Relaxed structures from a DFT study of these cases:
- Mo(CO)6 adsorbed on a full inhibitor layer of C6H6 (bound by C6H6 → C6H5* + ½ H2; 2.6 per nm²) on bare Mo(110)
- the reaction Mo(CO)6 → Mo(CO)5* + CO* at a full inhibitor layer of C6H6 (bound by C6H6 → C6H5* + ½ H2; 2.6 per nm²) on bare Mo(110)
- the reaction Mo(CO)6 → Mo(CO)6* (between the inhibitors) at a full inhibitor layer of C6H6 (bound by C6H6 → C6H5* + ½ H2; 2.6 per nm²) on bare Mo(110)
- Mo(CO)6 adsorbed on a full inhibitor layer of C6H6 (bound by C6H6 → C6H5* + ½ H2; 2.6 per nm²), less one molecule per cell, on bare Mo(110)
- the reaction Mo(CO)6 → Mo(CO)5* + CO* at a full inhibitor layer of C6H6 (bound by C6H6 → C6H5* + ½ H2; 2.6 per nm²), less one molecule per cell, on bare Mo(110)

They can include metastable forms and reference structures, such as a clean host or a free molecule. Learned potentials proposed many of the starting structures, and made any amorphous part.

A slab (C24H15Mo89O6), relaxed in r2SCAN+rVV10 with the first 44 atoms held:
134
Lattice="12.9631 0 0 -6.1003 11.8623 0 0 0 27.5" pbc="T T F"
Mo 6.482 0 6
Mo 9.15 0.539 6
Mo 11.819 1.078 6
Mo 1.525 1.618 6
Mo 4.194 2.157 6
Mo 6.863 2.696 6
Mo 9.532 3.235 6
Mo -0.762 3.774 6
Mo 1.906 4.314 6
Mo 4.575 4.853 6
Mo 7.244 5.392 6
Mo -3.05 5.931 6
Mo -0.381 6.47 6
Mo 2.288 7.01 6
Mo 4.957 7.549 6
Mo 7.625 8.088 6
Mo -2.669 8.627 6
Mo 0 9.166 6
Mo 2.669 9.706 6
Mo 5.338 10.245 6
Mo -4.957 10.784 6
Mo -2.288 11.323 6
Mo 0 0 8.223
Mo 2.669 0.539 8.223
Mo 5.338 1.078 8.223
Mo 8.007 1.618 8.223
Mo 10.676 2.157 8.223
Mo 0.381 2.696 8.223
Mo 3.05 3.235 8.223
Mo 5.719 3.774 8.223
Mo 8.388 4.314 8.223
Mo -1.906 4.853 8.223
Mo 0.763 5.392 8.223
Mo 3.431 5.931 8.223
Mo 6.1 6.47 8.223
Mo 8.769 7.01 8.223
Mo -1.525 7.549 8.223
Mo 1.144 8.088 8.223
Mo 3.813 8.627 8.223
Mo 6.482 9.166 8.223
Mo -3.813 9.706 8.223
Mo -1.144 10.245 8.223
Mo 1.525 10.784 8.223
Mo 4.194 11.323 8.223
Mo 9.127 0.538 10.414
Mo 1.528 1.622 10.443
Mo 4.161 2.155 10.436
Mo -0.768 3.794 10.4
Mo 2.299 7.03 10.434
Mo -2.667 8.634 10.44
Mo 2.689 9.728 10.401
Mo -2.257 11.297 10.437
Mo 6.478 0.019 10.488
Mo 11.795 1.075 10.452
Mo 6.834 2.692 10.457
Mo 9.536 3.243 10.496
Mo 1.917 4.309 10.482
Mo 4.591 4.831 10.477
Mo 7.255 5.385 10.455
Mo -3.054 5.967 10.454
Mo -0.369 6.446 10.455
Mo 4.933 7.53 10.486
Mo 7.575 8.091 10.454
Mo 0.042 9.166 10.461
Mo 5.334 10.239 10.468
Mo -4.956 10.79 10.461
Mo 0.039 0.068 12.639
Mo 2.775 0.479 12.647
Mo 10.701 2.153 12.576
Mo 0.329 2.692 12.556
Mo 5.675 3.729 12.578
Mo 8.423 4.32 12.559
Mo 0.741 5.448 12.586
Mo 8.775 7.039 12.648
Mo -1.472 7.567 12.622
Mo 1.178 8.087 12.589
Mo 6.485 9.149 12.64
Mo -3.863 9.678 12.648
Mo 5.366 1.057 12.671
Mo 8.021 1.675 12.736
Mo 3.024 3.217 12.73
Mo 3.381 5.842 12.673
Mo 3.743 8.581 12.664
Mo -1.146 10.213 12.68
Mo 1.6 10.698 12.716
Mo 4.193 11.282 12.708
Mo -1.862 4.791 12.755
Mo 6.161 6.436 12.794
C 1.405 1.395 13.949
C 5.677 10.752 14.031
C 6.715 0.399 14.207
C -2.859 6.602 14.244
O 1.552 2.698 14.324
C 4.182 7.314 14.298
C -2.754 10.526 14.261
C 9.388 0.852 14.702
C 5.682 5.037 14.705
C 10.034 5.206 14.695
C -0.482 5.267 14.66
C 5.578 7.474 14.741
C 2.813 11.297 14.736
C 7.091 1.676 14.82
C 4.199 4.898 14.765
C 3.469 6.132 14.805
C -0.466 6.754 14.77
C -1.732 7.39 14.77
O -1.605 10.303 14.757
C 1.365 11.099 14.765
C 8.463 1.901 15.037
H 6.257 4.17 15.022
C -1.709 4.553 14.997
H 0.422 4.737 14.972
H 9.075 4.787 15.018
C 6.3 6.297 15.049
H 10.408 1.022 15.05
H 5.931 8.44 15.105
Mo -4.571 11.362 15.133
H 6.341 2.335 15.238
O 6.037 10.568 15.216
H 3.795 4.027 15.284
H 0.364 7.233 15.291
H -1.885 8.327 15.286
H 3.401 10.608 15.336
H 2.541 6.224 15.356
H 8.826 2.795 15.532
H -1.657 3.591 15.495
H 7.267 6.335 15.537
H 0.898 10.455 15.503
C 3.046 0.381 16
C -4.399 9.74 16.347
C 0.505 0.74 16.38
O 3.919 0.928 16.516
O -0.003 1.535 17.03
O -4.239 8.832 17.031
